Relaxed surfaces of ScRhO3 (P21/c)

Miller indices refer to the conventional cell with roughly a = 7.6 Å, b = 7.5 Å, c = 10.4 Å, beta = 133.1°. A slab's termination, or an adsorbate's site, needn't be the most stable one. Unless it was free, the lattice is the bulk crystal's, which may come from another functional.

A (010) slab (48 O, 16 Rh and 16 Sc atoms), relaxed in r2SCAN with the first 30 atoms held:
80
Lattice="7.4658 0 0 0.4322 7.5149 0 0 0 28.8071" pbc="T T F"
O 1.861 0.343 12.404
O 0.619 5.61 12.422
O 4.634 1.852 12.818
O 5.79 4.57 12.887
Rh 0 0 13.155
Rh 3.733 0 13.155
Rh 0.216 3.757 13.155
Rh 3.949 3.757 13.155
O 2.108 2.945 13.424
O 3.264 5.662 13.492
O 7.279 1.905 13.889
O 6.037 7.172 13.907
Sc 5.506 1.585 14.9
Sc 5.59 5.45 14.95
O 3.517 0.828 15.018
O 4.748 3.489 15.031
O 7.466 4.585 15.018
O 1.231 7.246 15.005
Sc 1.641 1.692 15.086
Sc 1.989 5.343 15.135
O 2.088 3.415 16.129
O 3.763 5.663 16.147
O 6.781 1.905 16.543
O 6.057 6.703 16.612
Rh 0 0 16.88
Rh 3.733 0 16.88
Rh 0.216 3.757 16.88
Rh 3.949 3.757 16.88
O 1.841 0.812 17.149
O 1.117 5.61 17.217
O 3.55 0.759 7.442
O 4.749 3.506 7.43
O 7.551 4.566 7.413
O 1.152 7.368 7.419
Sc 1.772 1.513 7.879
Sc 1.778 5.546 7.907
Sc 5.246 1.686 7.979
Sc 5.761 5.157 7.981
O 2.148 3.429 8.495
O 3.716 5.689 8.542
O 7.155 1.988 8.625
O 6.073 7.058 8.687
Rh 0.305 3.79 9.33
Rh 3.952 3.786 9.327
Rh 0.016 0.092 9.359
Rh 4.18 7.5 9.364
O 1.896 0.799 9.795
O 1.066 5.682 9.839
O 4.451 1.856 9.953
O 5.87 4.327 9.991
O 6.634 0.316 11.249
O 0.438 2.931 11.231
O 3.159 4.003 11.211
O 4.408 6.672 11.242
Sc 5.953 2.221 11.325
Sc 6.282 5.86 11.344
Sc 2.294 2.103 11.443
Sc 2.434 5.917 11.477
O 4.166 1.855 17.551
O 5.814 4.127 17.568
O 6.618 0.258 18.702
O 0.473 2.872 18.695
O 3.116 4.005 18.688
O 4.285 6.651 18.678
Sc 5.826 2.264 18.755
Sc 2.403 1.938 18.919
Sc 6.172 5.738 18.882
Sc 2.261 5.886 19.028
O 1.753 0.289 19.897
O 0.526 5.524 19.94
O 4.298 1.777 20.083
O 5.774 4.073 20.069
Rh 7.269 0.044 20.536
Rh 0.235 3.543 20.537
Rh 3.831 3.748 20.518
Rh 4.151 7.374 20.505
O 2.067 3.006 20.891
O 3.311 5.605 20.888
O 5.946 6.808 20.922
O 7.083 1.827 21.129

A (001) slab (48 O, 16 Rh and 16 Sc atoms), relaxed in r2SCAN:
80
Lattice="7.4658 0 0 0 7.4504 0 0 0 29.9831" pbc="T T F"
O 3.886 4.204 7.534
O 3.744 6.745 7.565
Sc 2.191 5.412 7.824
Sc 5.239 5.511 8.212
O 7.457 5.615 8.36
O 1.609 3.477 8.601
O 1.692 0.714 8.965
O 4.284 1.848 9.146
Rh 3.488 0.049 9.415
Rh 7.387 0.003 9.384
Rh 3.446 3.636 9.405
Rh 7.322 3.728 9.357
O 2.72 5.59 9.728
O 5.424 6.853 9.792
O 5.333 4.16 9.997
O 7.098 1.878 10.195
Sc 1.622 1.745 10.864
Sc 5.199 1.848 10.971
O 0.112 4.497 11.176
O 0.708 7.109 11.224
O 3.335 0.766 11.349
O 2.779 3.395 11.336
Sc 5.757 5.686 11.453
Sc 1.943 5.443 11.608
O 3.916 5.585 12.333
O 5.615 0.272 12.352
O 5.566 2.982 12.7
O 0.793 1.86 12.813
Rh 3.709 3.712 13.137
Rh 7.435 3.702 13.068
Rh 7.458 7.446 13.102
Rh 3.727 0.002 13.161
O 6.647 5.56 13.385
O 1.826 4.438 13.502
O 1.834 7.156 13.917
O 3.512 1.857 13.968
Sc 5.5 1.975 14.673
Sc 1.629 1.783 14.781
O 6.775 0.325 15.005
O 7.279 2.983 14.968
O 4.64 4.05 14.978
O 4.136 6.708 15.015
Sc 2.32 5.508 15.202
Sc 5.915 5.701 15.31
O 0.437 5.583 16.015
O 2.115 3.431 16.067
O 2.123 0.713 16.481
O 4.768 1.835 16.598
Rh 0.222 3.727 16.822
Rh 0.24 7.437 16.846
Rh 3.957 3.72 16.881
Rh 3.98 7.427 16.915
O 3.156 5.585 17.171
O 5.849 6.707 17.283
O 5.8 3.998 17.631
O 0.033 1.86 17.65
Sc 2.006 1.718 18.376
Sc 5.658 1.961 18.531
O 0.614 4.491 18.634
O 1.17 7.121 18.647
O 3.837 0.772 18.807
O 3.241 3.384 18.76
Sc 6.216 5.573 19.012
Sc 2.327 5.47 19.119
O 4.317 5.603 19.788
O 6.082 0.435 19.986
O 5.99 3.128 20.191
O 1.229 1.864 20.255
Rh 4.093 0.003 20.626
Rh 4.027 3.729 20.599
Rh 0.461 3.774 20.568
Rh 0.503 7.361 20.579
O 7.131 5.573 20.838
O 2.257 4.439 21.018
O 2.34 7.202 21.382
O 3.958 1.89 21.624
Sc 6.176 1.786 21.771
Sc 1.758 1.687 22.159
O 0.063 0.479 22.449
O 0.205 3.02 22.418

A (010) slab (48 O, 16 Rh and 16 Sc atoms), relaxed in r2SCAN with the first 37 atoms held:
80
Lattice="7.4658 0 0 0.4322 7.5149 0 0 0 29.7827" pbc="T T F"
O 5.79 4.57 11.64
Rh 0 0 11.909
Rh 3.733 0 11.909
Rh 0.216 3.757 11.909
Rh 3.949 3.757 11.909
O 2.108 2.945 12.177
O 3.264 5.662 12.246
O 7.279 1.905 12.642
O 6.037 7.172 12.66
Sc 5.506 1.585 13.654
Sc 5.59 5.45 13.703
O 3.517 0.828 13.771
Sc 1.641 1.692 13.839
O 4.748 3.489 13.784
O 7.466 4.585 13.771
O 1.231 7.246 13.759
Sc 1.989 5.343 13.889
O 2.088 3.415 14.882
O 3.763 5.663 14.9
O 6.781 1.905 15.297
O 6.057 6.703 15.365
Rh 0 0 15.634
Rh 3.733 0 15.634
Rh 0.216 3.757 15.634
Rh 3.949 3.757 15.634
O 1.841 0.812 15.903
O 1.117 5.61 15.971
O 4.135 1.852 16.367
O 5.81 4.1 16.385
Sc 5.909 2.172 17.379
Sc 6.257 5.823 17.428
O 6.667 0.268 17.509
O 0.432 2.93 17.496
O 3.15 4.026 17.484
O 4.381 6.687 17.497
Sc 2.308 2.065 17.565
Sc 2.392 5.93 17.614
O 7.57 1.954 7.541
O 3.585 5.722 7.685
O 6.066 7.171 7.655
Rh 7.397 0.193 8.161
Rh 0.508 3.653 8.19
Rh 3.798 3.971 8.31
Rh 4.253 7.447 8.252
O 0.685 5.643 8.686
O 1.881 0.373 8.77
O 5.732 4.044 8.849
O 4.077 1.92 8.885
Sc 5.791 2.222 9.936
Sc 6.372 5.706 9.917
Sc 2.303 6.073 10.023
O 6.623 0.293 10.05
Sc 2.284 2.021 10.095
O 0.382 2.882 10.058
O 3.052 4.052 10.104
O 4.442 6.654 10.065
O 0.646 5.612 11.223
O 1.863 0.365 11.253
O 4.625 1.854 11.579
O 1.874 0.323 18.641
O 0.651 5.616 18.658
O 4.554 1.862 18.966
O 5.771 4.531 19.014
Rh 3.917 3.782 19.365
Rh 7.666 3.762 19.355
Rh 4.157 7.513 19.412
Rh 0.04 0.009 19.48
O 2.08 2.984 19.617
O 3.396 5.662 19.977
O 7.247 1.928 20.234
O 6.055 7.217 20.248
Sc 5.271 1.747 20.91
Sc 5.568 5.34 20.888
O 7.347 4.66 21.14
O 3.512 0.817 21.261
Sc 1.715 1.789 21.334
O 4.638 3.59 21.277
O 1.277 7.24 21.334
Sc 1.777 5.146 21.359
O 1.921 3.448 22.327

A (011) slab (48 O, 16 Rh and 16 Sc atoms), relaxed in r2SCAN with the first 30 atoms held:
80
Lattice="7.4658 0 0 0.4322 10.5821 0 0 0 25.1038" pbc="T T F"
O 1.861 3.395 10.946
Sc 1.989 10.268 11.115
Sc 5.59 10.475 11.059
Rh 3.733 2.623 11.238
Rh 7.466 2.623 11.238
Rh 3.949 7.914 11.238
Rh 7.682 7.914 11.238
Sc 2.308 5.353 11.418
Sc 5.909 5.559 11.362
O 5.604 1.85 11.531
O 0.432 6.015 11.978
O 5.81 7.628 12.013
O 3.763 9.783 12.059
O 4.634 4.175 12.303
O 0.799 1.13 12.363
O 3.15 6.802 12.741
O 1.117 8.992 12.782
O 3.517 1.899 13.143
O 7.279 3.459 13.101
O 6.057 10.195 13.121
O 2.108 4.525 13.503
Sc 5.506 2.52 13.594
Sc 1.641 2.465 13.801
Rh 0 0 13.884
Rh 3.733 0 13.884
Rh 0.216 5.291 13.884
Rh 3.949 5.291 13.884
Sc 6.257 8.117 13.967
Sc 2.392 8.062 14.174
O 5.79 6.057 14.265
O 2.867 1.533 7.517
O 0.359 3.53 7.72
O 3.71 7.194 7.818
O 7.393 8.504 7.824
O 5.598 4.986 7.903
Sc 5.629 7.72 8.407
O 2.144 9.812 8.368
Sc 1.867 7.803 8.473
Rh 3.502 0.085 8.604
Sc 5.993 2.796 8.599
Sc 1.954 2.69 8.742
Rh 7.424 5.186 8.695
Rh 3.825 5.332 8.661
Rh 7.713 10.382 8.679
O 5.401 0.779 8.82
O 4.004 3.384 9.33
O 1.843 5.725 9.272
O 0.247 1.656 9.444
O 4.79 9.025 9.728
O 6.738 6.789 9.806
O 6.634 4.079 10.139
O 2.931 1.027 10.243
O 4.099 6.038 10.456
O 2.087 8.199 10.475
O 7.441 9.798 10.536
O 1.851 0.387 14.616
O 0.604 7.134 14.645
O 4.364 8.689 14.598
O 6.744 1.54 14.959
O 4.759 3.803 14.977
O 3.313 6.432 15.427
O 7.071 9.435 15.398
O 4.141 0.871 15.66
O 2.099 3.011 15.824
O 7.473 4.517 15.815
O 2.28 8.721 16.221
Sc 5.623 5.306 16.307
Rh 0.177 2.532 16.427
Rh 4.057 2.752 16.463
Sc 2.154 5.127 16.511
Rh 0.432 7.815 16.508
Rh 4.218 8.077 16.474
Sc 2.334 0.03 16.611
Sc 5.866 0.25 16.722
O 6.008 7.203 16.829
O 0.53 0.699 17.216
O 5.823 2.319 17.243
O 3.976 4.567 17.324
O 4.657 9.738 17.48
O 1.203 6.412 17.579

A (11-1) slab (48 O, 16 Rh and 16 Sc atoms), relaxed in r2SCAN with the first 30 atoms held:
80
Lattice="7.5273 0 0 -0.4287 10.5386 0 0 0 25.1138" pbc="T T F"
O 5.412 6.068 10.941
Sc 1.355 8.18 11.084
Sc 5.019 8.118 11.216
Rh 0 0 11.263
Rh 3.764 0 11.263
Sc 2.079 2.421 11.311
Rh -0.214 5.269 11.263
Rh 3.549 5.269 11.263
Sc 5.744 2.359 11.443
O 1.687 4.47 11.585
O 0.222 1.901 12.015
O 3.1 8.672 12.066
O 5.236 10.216 12.062
O 4.466 3.813 12.339
O 0.6 6.772 12.394
O 0.488 9.462 12.719
O 2.95 1.131 12.766
O 7.078 4.465 13.13
O 3.327 6.02 13.164
O 5.441 7.593 13.17
O 5.636 1.906 13.588
Sc 5.333 5.448 13.622
Sc 1.47 5.316 13.684
Rh 0 2.634 13.898
Rh 3.764 2.634 13.898
Rh -0.214 7.903 13.898
Rh 3.549 7.903 13.898
Sc 5.629 10.49 14.111
O 1.892 3.361 14.208
Sc 1.766 10.358 14.174
O 2.533 6.365 7.559
O -0.129 4.412 7.75
O 6.765 9.92 7.818
O 3.363 0.654 7.876
O 5.419 2.33 7.919
O 5.224 7.208 8.299
Sc 5.428 0.238 8.4
Sc 1.589 0.023 8.508
Rh 3.61 2.541 8.659
Rh 7.187 2.711 8.691
Sc 1.672 5.143 8.74
Rh 3.331 7.751 8.67
Rh 7.037 8.068 8.678
Sc 5.761 5.282 8.801
O 1.475 8.648 8.945
O 1.648 2.918 9.313
O 3.821 4.485 9.32
O 0.039 6.241 9.49
O 4.178 9.401 9.746
O 6.572 1.081 9.876
O 6.484 3.774 10.192
O 2.63 6.718 10.227
O 1.863 0.315 10.498
O 3.97 1.877 10.472
O 6.886 8.669 10.527
O 0.416 0.801 14.632
O 1.666 8.195 14.602
O 3.776 9.789 14.599
O 4.662 4.038 15.014
O 6.615 6.366 15.028
O 3.09 1.409 15.4
O 6.468 9.052 15.384
O 4.001 7.044 15.66
O 7.333 3.437 15.795
O 1.852 5.646 15.791
O 5.805 0.903 16.315
Sc 1.875 2.745 16.387
Rh 3.79 5.171 16.369
Rh 0.215 0.164 16.49
Rh -0.063 5.389 16.465
Rh 3.548 10.416 16.463
Sc 5.49 2.948 16.625
Sc 2.055 7.83 16.588
O 1.623 9.791 16.647
Sc 5.703 7.682 16.714
O 5.622 5.166 17.25
O 3.579 3.376 17.287
O 0.189 7.229 17.273
O 4.133 8.777 17.461
O 0.836 1.618 17.571

A (100) slab (48 O, 16 Rh and 16 Sc atoms), relaxed in r2SCAN with the first 32 atoms held:
80
Lattice="7.4504 0 0 0 10.293 0 0 0 25.3745" pbc="T T F"
O 1.863 3.303 10.933
O 1.862 8.449 10.933
Sc 5.52 5.032 10.971
Sc 5.656 10.179 10.971
Rh 0 2.551 11.341
Rh 3.725 2.551 11.341
Rh 0 7.697 11.341
Rh 3.725 7.697 11.341
Sc 1.931 0.069 11.712
O 5.588 1.799 11.749
Sc 1.794 5.216 11.712
O 5.588 6.946 11.749
O 7.182 4.437 12.168
O 3.994 9.583 12.168
O 4.477 4.08 12.474
O 6.699 9.226 12.474
O 0.734 1.474 12.901
O 2.992 6.62 12.901
O 3.388 1.814 13.265
O 0.337 6.96 13.265
Sc 5.47 2.605 13.719
O 1.875 4.36 13.667
Sc 5.705 7.751 13.719
O 1.85 9.506 13.667
Rh 0 5.102 14.067
Rh 3.725 5.102 14.067
Rh 0 10.248 14.067
Rh 3.725 10.248 14.067
Sc 1.745 2.452 14.415
Sc 1.98 7.598 14.415
O 5.601 0.697 14.467
O 5.575 5.844 14.467
O 3.671 1.916 7.607
O 0.054 7.063 7.607
O 0.311 2.04 7.918
O 3.414 7.186 7.918
O 1.831 4.64 8.215
O 1.894 9.787 8.215
Sc 5.639 2.611 8.418
Sc 5.537 7.757 8.418
Rh 3.723 0.188 8.614
Rh 0.002 5.335 8.614
Rh 0.138 0.229 8.695
Sc 2.121 2.667 8.725
Rh 3.587 5.375 8.695
Sc 1.604 7.814 8.725
O 5.622 0.799 9.081
O 5.554 5.946 9.081
O 4.168 3.525 9.593
O 7.007 8.672 9.593
O 6.769 3.688 9.783
O 4.407 8.835 9.783
O 2.959 1.081 10.183
O 0.766 6.228 10.183
O 0.245 0.685 10.573
O 3.48 5.832 10.573
O 7.164 3.247 14.764
O 4.012 8.394 14.764
O 4.484 3.659 15.251
O 6.692 8.806 15.251
O 0.518 0.995 15.746
O 3.109 1.077 15.678
O 3.207 6.141 15.746
O 0.616 6.224 15.678
O 1.825 3.371 16.302
O 1.9 8.517 16.302
Sc 5.808 0.081 16.69
Rh 7.309 2.801 16.674
Sc 5.367 5.228 16.69
Rh 3.867 7.948 16.674
Rh 3.724 2.752 16.798
Rh 0.001 7.898 16.798
Sc 1.904 0.029 16.986
Sc 1.821 5.175 16.986
O 5.556 2.057 17.183
O 5.62 7.203 17.183
O 7.133 4.567 17.534
O 4.042 9.713 17.534
O 3.776 4.523 17.762
O 7.4 9.67 17.762

A (10-1) slab (48 O, 16 Rh and 16 Sc atoms), relaxed in r2SCAN:
80
Lattice="7.4504 0 0 0 7.5273 0 0 0 29.9518" pbc="T T F"
O 0.543 3.364 7.583
O 3.073 3.539 7.609
Sc 1.665 5.079 7.884
Sc 1.881 2.023 8.232
O 1.888 7.306 8.386
O 7.165 5.601 8.63
O 4.434 5.673 9.048
O 5.557 3.008 9.18
Rh 7.374 3.75 9.45
Rh 0.028 7.397 9.373
Rh 3.755 7.439 9.395
Rh 3.767 3.881 9.469
O 3.172 1.921 9.83
O 1.845 4.579 9.796
O 0.475 1.817 10.027
O 5.61 0.165 10.198
Sc 5.682 5.682 10.852
Sc 5.615 2.058 10.98
O 0.303 6.614 11.173
O 2.957 7.151 11.198
O 6.664 3.959 11.354
O 4.025 4.538 11.417
Sc 1.986 1.537 11.473
Sc 1.984 5.364 11.687
O 4.098 1.71 12.392
O 1.863 3.363 12.352
O 6.746 1.678 12.752
O 5.607 6.511 12.817
Rh 0.002 3.554 13.144
Rh 0.006 7.346 13.08
Rh 3.749 7.332 13.088
Rh 3.743 3.573 13.165
O 1.879 0.623 13.381
O 0.711 5.464 13.456
O 3.372 5.44 13.884
O 5.611 3.779 13.961
Sc 5.534 1.768 14.617
Sc 5.496 5.652 14.77
O 3.458 2.634 14.945
O 4.487 0.027 14.966
O 7.183 0.487 15.007
O 0.762 3.094 14.986
Sc 1.771 4.996 15.182
Sc 1.809 1.352 15.335
O 1.885 6.869 15.991
O 7.097 5.208 16.068
O 4.436 5.184 16.496
O 5.604 2.498 16.571
Rh 0.018 7.075 16.787
Rh 3.727 7.094 16.808
Rh 0.023 3.316 16.864
Rh 3.731 3.302 16.872
O 1.882 4.137 17.135
O 3.021 1.442 17.2
O 0.373 1.41 17.56
O 5.589 7.285 17.6
Sc 5.709 5.284 18.265
Sc 5.711 1.584 18.478
O 0.3 6.11 18.534
O 2.939 6.689 18.598
O 6.682 3.497 18.754
O 4.028 4.034 18.779
Sc 1.89 1.063 18.972
Sc 1.957 4.966 19.099
O 1.885 2.956 19.754
O 4.2 1.304 19.925
O 6.897 1.2 20.122
O 5.57 6.069 20.156
Rh 0.042 6.767 20.482
Rh 3.649 6.898 20.502
Rh 0.03 3.209 20.557
Rh 3.753 3.251 20.579
O 1.832 0.113 20.772
O 0.709 4.975 20.904
O 3.44 5.047 21.321
O 5.613 3.342 21.566
Sc 5.606 1.098 21.72
Sc 5.39 5.569 22.068
O 6.798 7.109 22.343
O 4.269 7.284 22.369

A (20-1) slab (96 O, 32 Rh and 32 Sc atoms), relaxed in r2SCAN with the first 65 atoms held:
160
Lattice="7.4504 0 0 0 16.4157 0 0 0 29.3298" pbc="T T F"
O 3.457 14.56 11.794
Sc 5.705 5.617 12.043
Sc 5.52 13.674 11.966
O 4.459 1.183 12.087
O 5.575 3.569 12.115
Sc 1.98 5.242 12.649
O 1.85 7.29 12.577
O 0.734 9.676 12.605
Sc 1.794 13.601 12.726
O 7.182 12.715 12.897
O 1.862 0.493 13.065
O 3.388 9.876 13.061
O 4.477 12.276 13.067
Rh 0 7.857 13.2
Rh 3.725 7.857 13.2
Rh 0 16.065 13.2
Rh 3.725 16.065 13.2
O 2.974 3.437 13.333
O 4.062 5.837 13.339
O 5.588 15.22 13.335
O 0.269 2.999 13.503
Sc 5.656 2.113 13.675
O 6.717 6.037 13.796
O 5.601 8.424 13.824
Sc 5.47 10.472 13.752
O 1.875 12.144 14.286
O 2.992 14.531 14.313
Sc 1.931 2.039 14.435
Sc 1.745 10.096 14.357
O 3.994 1.153 14.606
O 6.699 0.715 14.776
O 1.863 5.348 14.774
O 0.337 14.731 14.77
Rh 0 4.503 14.909
Rh 3.725 4.503 14.909
Rh 0 12.711 14.909
Rh 3.725 12.711 14.909
O 5.588 3.659 15.044
O 0.752 8.292 15.042
O 7.113 10.692 15.048
O 3.457 7.853 15.212
Sc 5.52 6.967 15.383
O 4.459 10.892 15.505
O 5.575 13.278 15.533
Sc 5.705 15.326 15.461
O 1.85 0.583 15.994
O 0.734 2.97 16.022
Sc 1.794 6.894 16.144
Sc 1.98 14.951 16.066
O 7.182 6.008 16.315
O 3.388 3.17 16.479
O 4.477 5.57 16.485
O 1.862 10.202 16.483
Rh 0 1.15 16.618
Rh 3.725 1.15 16.618
Rh 0 9.358 16.618
Rh 3.725 9.358 16.618
O 5.588 8.513 16.753
O 2.974 13.146 16.751
O 4.062 15.546 16.757
O 0.269 12.708 16.921
Sc 5.656 11.822 17.092
O 5.601 1.717 17.241
Sc 5.47 3.765 17.169
O 6.717 15.746 17.214
O 1.824 9.351 7.468
Sc 1.735 7.283 7.821
O 3.713 11.785 7.779
Rh 3.659 9.741 8.121
O 0.235 11.83 8.085
O 0.768 5.485 8.172
O 3.784 7.732 8.19
Rh 0.086 9.817 8.239
O 7.144 7.826 8.326
O 3.494 4.826 8.395
Sc 5.609 12.097 8.739
Sc 5.434 3.976 8.823
O 5.562 10.137 8.774
Sc 2.088 12.126 8.978
O 1.795 14.161 9.226
O 0.025 0.159 9.356
O 7.237 3.226 9.426
Sc 1.743 4.167 9.369
O 4.565 2.506 9.688
Rh 3.677 6.392 9.723
O 3.322 0.135 9.76
Rh 0.004 6.444 9.796
O 1.825 7.258 9.816
Rh 7.411 14.67 9.833
O 5.564 5.646 9.902
O 2.91 10.254 9.865
Rh 3.571 14.653 9.89
O 0.25 9.7 10.164
O 4.195 12.665 10.178
Sc 5.502 0.777 10.302
Sc 5.677 8.771 10.285
O 6.74 12.772 10.4
O 5.513 15.142 10.427
Sc 1.532 0.513 10.683
O 1.892 2.521 10.773
O 3.08 4.879 10.964
O 3.987 7.925 11.14
Sc 2.002 8.851 11.118
O 0.375 5.055 11.323
O 1.863 12.103 11.289
O 6.673 7.42 11.417
Rh 3.748 2.994 11.485
Rh 0.015 3.059 11.464
Rh 0.01 11.24 11.482
Rh 3.706 11.229 11.49
O 5.589 10.365 11.627
O 0.733 15.027 11.617
O 7.015 1.066 11.77
Sc 1.766 3.335 17.729
O 1.9 5.408 17.69
O 2.999 7.793 17.704
Sc 1.898 11.82 17.893
O 3.976 10.912 18.009
O 0.349 8.008 18.175
O 6.685 10.411 18.22
O 1.882 15.02 18.196
Rh 0.02 5.978 18.327
Rh 3.745 5.992 18.348
O 5.612 13.431 18.342
Rh 0.018 14.216 18.316
Rh 3.76 14.247 18.305
O 7.195 3.982 18.371
O 0.625 1.531 18.502
O 3.407 1.221 18.733
Sc 5.788 8.554 18.934
Sc 5.603 0.344 18.954
O 4.527 4.22 18.975
O 5.596 6.506 19.019
Sc 1.65 0.118 19.388
O 1.886 10.422 19.419
Sc 1.997 8.4 19.467
O 0.652 12.774 19.53
O 1.927 3.489 19.811
O 3.585 12.96 19.902
O 4.434 15.368 19.871
O 7.228 15.59 19.855
Rh 7.422 2.826 20.047
O 4.056 8.926 20.006
Rh 0.001 10.96 19.982
Rh 3.855 10.986 19.973
Rh 3.832 2.766 20.089
O 2.924 6.457 20.111
O 5.652 1.962 20.24
O 0.329 6.045 20.324
Sc 5.523 13.66 20.299
O 5.651 11.626 20.589
O 6.785 9.201 20.652
Sc 5.685 5.096 20.815
Sc 1.921 4.875 21.135
O 3.894 4.272 21.52
Rh 0.046 7.604 21.462
Rh 3.796 7.575 21.483
O 1.897 8.384 21.512
O 7.316 3.998 21.601
O 5.624 6.866 21.815

A (012) slab (96 O, 32 Rh and 32 Sc atoms), relaxed in r2SCAN with the first 66 atoms held:
160
Lattice="7.4658 0 0 0.4322 16.6885 0 0 0 28.7963" pbc="T T F"
Sc 2.308 5.858 11.713
Sc 5.909 6.072 11.725
O 2.088 8.861 11.71
Sc 2.392 14.207 11.83
O 0.619 13.159 12
O 4.634 4.461 12.179
O 3.517 2.036 12.254
O 7.466 10.38 12.254
Rh 0 0 12.354
Rh 3.733 0 12.354
Rh 0.216 8.344 12.354
Rh 3.949 8.344 12.354
O 0.432 6.309 12.454
O 3.264 12.227 12.529
O 4.381 14.653 12.454
O 7.279 3.529 12.708
Sc 5.506 2.482 12.878
O 5.81 7.827 12.998
Sc 1.989 10.616 12.984
Sc 5.59 10.83 12.996
Sc 1.641 2.364 13.057
O 1.841 0.126 13.2
O 2.108 4.413 13.427
O 3.15 6.813 13.427
O 7.099 15.135 13.438
O 3.763 9.857 13.725
O 6.781 1.159 13.903
Rh 0.216 5.018 14.032
Rh 3.949 5.018 14.032
Rh 0.432 13.362 14.032
Rh 4.165 13.362 14.032
O 2.294 14.188 13.999
O 6.037 12.537 14.064
O 1.117 8.878 14.16
O 4.135 0.179 14.338
O 4.748 3.223 14.636
O 5.79 5.624 14.636
O 1.231 11.59 14.625
O 6.057 9.91 14.863
Sc 6.257 7.672 15.006
O 2.088 2.209 15.065
Sc 2.74 15.895 15.067
Sc 6.341 16.109 15.08
Sc 2.392 7.555 15.185
O 0.619 6.507 15.355
O 5.066 14.497 15.534
O 7.466 3.728 15.609
O 3.949 12.072 15.609
Rh 0.216 1.692 15.709
Rh 3.949 1.692 15.709
Rh 0.432 10.036 15.709
Rh 4.165 10.036 15.709
O 4.381 8 15.809
O 0.864 16.345 15.809
O 3.264 5.575 15.884
O 7.712 13.565 16.063
Sc 5.938 12.518 16.233
Sc 1.989 3.964 16.338
O 5.81 1.175 16.353
Sc 5.59 4.178 16.351
Sc 2.073 12.401 16.412
O 2.273 10.162 16.555
O 3.15 0.161 16.782
O 7.099 8.483 16.793
O 2.541 14.449 16.782
O 3.763 3.205 17.08
O 0.57 5.308 7.691
O 4.186 13.434 7.715
O 5.633 6.633 8.213
O 2.128 15.632 8.342
Sc 6.228 4.552 8.354
Sc 2.625 12.434 8.533
Sc 1.911 4.048 8.607
O 0.177 2.918 8.691
Sc 5.833 12.726 8.778
O 6.907 0.259 8.926
O 4.042 4.572 8.944
O 3.602 8.637 8.895
O 4.626 11.117 8.865
O 0.543 12.883 8.858
O 2.951 2.192 9.036
Rh 7.491 6.76 9.019
Rh 3.899 15.033 8.988
Rh 7.814 15.043 9.025
Rh 3.836 6.671 9.064
O 7.395 10.107 9.22
Sc 1.471 0.767 9.446
Sc 5.53 9.196 9.46
O 5.862 14.586 9.631
Sc 1.731 8.93 9.699
Sc 5.152 0.712 9.771
O 1.872 6.814 9.854
O 2.181 11.001 10.041
O 3.215 13.422 10.147
O 6.7 5.034 10.196
O 3.714 16.58 10.332
O 5.613 2.467 10.631
Rh 3.756 3.307 10.605
O 1.874 4.128 10.648
O 6.731 7.851 10.584
Rh 7.757 11.585 10.591
Rh 7.474 3.273 10.695
Rh 3.993 11.62 10.72
O 1.104 15.5 10.836
O 4.109 6.798 11.007
O 5.857 12.31 11.072
O 0.82 1.512 11.262
O 4.797 9.844 11.281
O 6.052 16.569 11.552
Sc 6.29 14.345 11.654
O 7.176 11.162 17.214
O 2.287 7.538 17.342
O 6.025 5.875 17.422
Rh 0.421 6.729 17.38
Rh 4.143 6.676 17.392
Rh 0.651 15.035 17.396
Rh 4.383 15.061 17.361
O 1.104 2.22 17.481
O 4.584 10.21 17.658
O 5.193 13.277 17.943
O 1.229 4.952 17.964
O 6.22 15.652 17.962
O 6.049 3.249 18.232
Sc 6.235 1.055 18.42
Sc 2.827 9.237 18.477
Sc 6.304 9.496 18.481
O 2.534 12.242 18.488
Sc 2.325 0.964 18.555
O 1.019 16.537 18.648
O 5.042 7.835 18.829
O 3.902 5.359 18.931
Rh 0.599 11.709 18.935
Rh 4.072 3.35 19.027
O 0.921 9.726 19.012
O 0.467 13.715 18.971
O 4.332 1.33 19.144
Rh 0.451 3.352 19.091
Rh 4.448 11.725 19.063
O 3.627 15.625 19.128
O 0.222 6.977 19.374
Sc 6.046 14.255 19.65
Sc 5.922 5.811 19.695
O 6.282 11.265 19.667
Sc 1.93 5.693 19.786
Sc 2.579 13.995 19.827
O 2.321 3.55 19.861
O 7.173 1.79 20.083
O 3.728 10.164 20.115
O 2.537 7.766 20.17
O 7.534 4.737 20.409
O 4.391 13.264 20.404
Rh 0.548 8.518 20.538
O 2.246 0.8 20.64
Rh 0.897 16.651 20.611
Rh 4.485 16.682 20.575
Rh 4.496 8.34 20.651
O 6.385 15.953 20.708
O 6.282 8.876 21.133
O 4.938 6.543 21.189
O 1.654 14.965 21.205
